Relaxed surfaces of KCd4P3 (R-3m)

Miller indices refer to the conventional cell with roughly a = 4.3 Å, c = 34.7 Å. A slab's termination, or an adsorbate's site, needn't be the most stable one. Unless it was free, the lattice is the bulk crystal's, which may come from another functional.

A (10-14) slab (12 Cd, 3 K and 9 P atoms), relaxed in r2SCAN+rVV10:
24
Lattice="4.3483 0 0 0 12.7791 0 0 0 25.0058" pbc="T T F"
Cd 0 6.082 8.209
P 2.174 7.312 8.516
K 0 9.938 8.564
Cd 2.174 2.016 8.856
P 0 3.539 9.049
P 2.174 12.347 9.274
Cd 2.174 5.044 9.949
Cd 0 0.193 10.465
Cd 2.174 8.033 11.022
Cd 0 3.332 11.789
P 0 8.798 12.069
P 2.174 4.91 12.503
K 2.174 11.299 12.503
P 0 1.022 12.936
Cd 0 6.488 13.217
Cd 2.174 1.787 13.983
Cd 0 9.626 14.541
Cd 2.174 4.776 15.057
P 2.174 10.252 15.731
P 0 6.281 15.956
Cd 2.174 7.804 16.15
K 0 12.661 16.442
P 2.174 2.508 16.49
Cd 0 3.738 16.797

A (0001) slab (8 Cd, 2 K and 6 P atoms), relaxed in r2SCAN+rVV10:
16
Lattice="4.3483 0 0 0 7.5315 0 0 0 27.3114" pbc="T T F"
K 0 0.069 8.095
P 2.174 6.284 9.93
P 0 2.477 9.987
Cd 0 4.955 10.27
Cd 2.174 1.294 10.569
Cd 2.174 6.243 12.507
Cd 0 2.546 12.563
P 2.174 1.255 13.656
P 0 5.021 13.656
Cd 0 7.496 14.748
Cd 2.174 3.799 14.804
Cd 2.174 1.217 16.743
Cd 0 5.087 17.042
P 0 0.033 17.325
P 2.174 3.758 17.382
K 0 2.442 19.216

A (10-11) slab (24 Cd, 6 K and 18 P atoms), relaxed in r2SCAN+rVV10:
48
Lattice="8.6967 0 0 -2.1742 11.8182 0 0 0 26.7934" pbc="T T F"
K 0.011 0.375 7.541
P 2.12 2.435 8.7
P 6.576 2.421 8.682
Cd 2.178 4.872 9.04
Cd 6.518 4.86 9.019
P 4.355 6.282 9.635
Cd 0.01 8.938 9.64
P -0.007 6.28 9.668
Cd 4.337 8.93 9.667
Cd 4.353 2.544 9.846
Cd -0.008 2.73 10.082
P 6.526 10.012 10.307
P 2.169 9.988 10.366
Cd 2.162 7.392 10.989
Cd 6.532 7.388 10.968
K 6.516 0.412 11.433
K 2.18 0.422 11.451
Cd 4.351 5.246 12.152
Cd -0.002 5.267 12.228
P 4.353 2.714 12.536
P -0.003 2.726 12.662
Cd 2.137 9.799 12.996
Cd 6.558 9.822 12.977
P 2.174 6.509 13.397
P 6.522 6.509 13.397
Cd 2.211 3.219 13.797
Cd 6.487 3.196 13.816
P 4.351 10.292 14.132
P -0.005 10.304 14.258
Cd -0.003 7.772 14.641
Cd 4.35 7.752 14.565
K 4.343 0.778 15.343
K 0.007 0.788 15.36
Cd 2.186 5.626 15.805
Cd 6.513 5.631 15.825
P 2.179 3.03 16.427
P 6.519 3.006 16.487
Cd 4.356 10.288 16.711
Cd -0.005 10.474 16.948
Cd 0.012 4.088 17.126
P 4.356 6.738 17.126
Cd 4.338 4.08 17.153
P -0.007 6.737 17.158
Cd 2.17 8.147 17.753
Cd 6.527 8.158 17.774
P 2.228 10.583 18.094
P 6.469 10.597 18.111
K 6.511 0.825 19.252

A (10-17) slab (16 Cd, 4 K and 12 P atoms), relaxed in r2SCAN+rVV10 with the first 11 atoms held:
32
Lattice="4.3483 0 0 -2.1742 14.6732 0 0 0 28.4484" pbc="T T F"
Cd 2.174 0.054 12.379
P 0 1.699 12.716
Cd 2.174 3.344 13.054
Cd 2.174 6.522 13.812
P 0 12.665 13.921
K 2.174 10.163 14.224
P 0 7.661 14.527
Cd 2.174 13.804 14.637
Cd 0 2.309 15.395
P 2.174 3.954 15.732
Cd 0 5.599 16.07
Cd 2.174 1.737 8.25
K 2.174 5.305 8.174
P 0 3.046 8.321
P 0 14.174 9.605
Cd 2.174 12.622 9.78
Cd 0 1.103 10.22
P 2.174 10.34 10.724
Cd 0 4.149 10.794
K 0 7.903 11.229
P 2.174 5.375 11.407
Cd 0 11.293 11.75
Cd 0 9.035 16.716
P 0 0.276 16.933
P 2.174 9.937 17.671
K 0 12.401 17.656
Cd 2.174 1.222 17.905
Cd 2.174 4.405 18.301
Cd 2.174 7.609 18.58
P 0 6.08 18.73
P 2.174 2.497 20.109
Cd 0 3.682 20.177
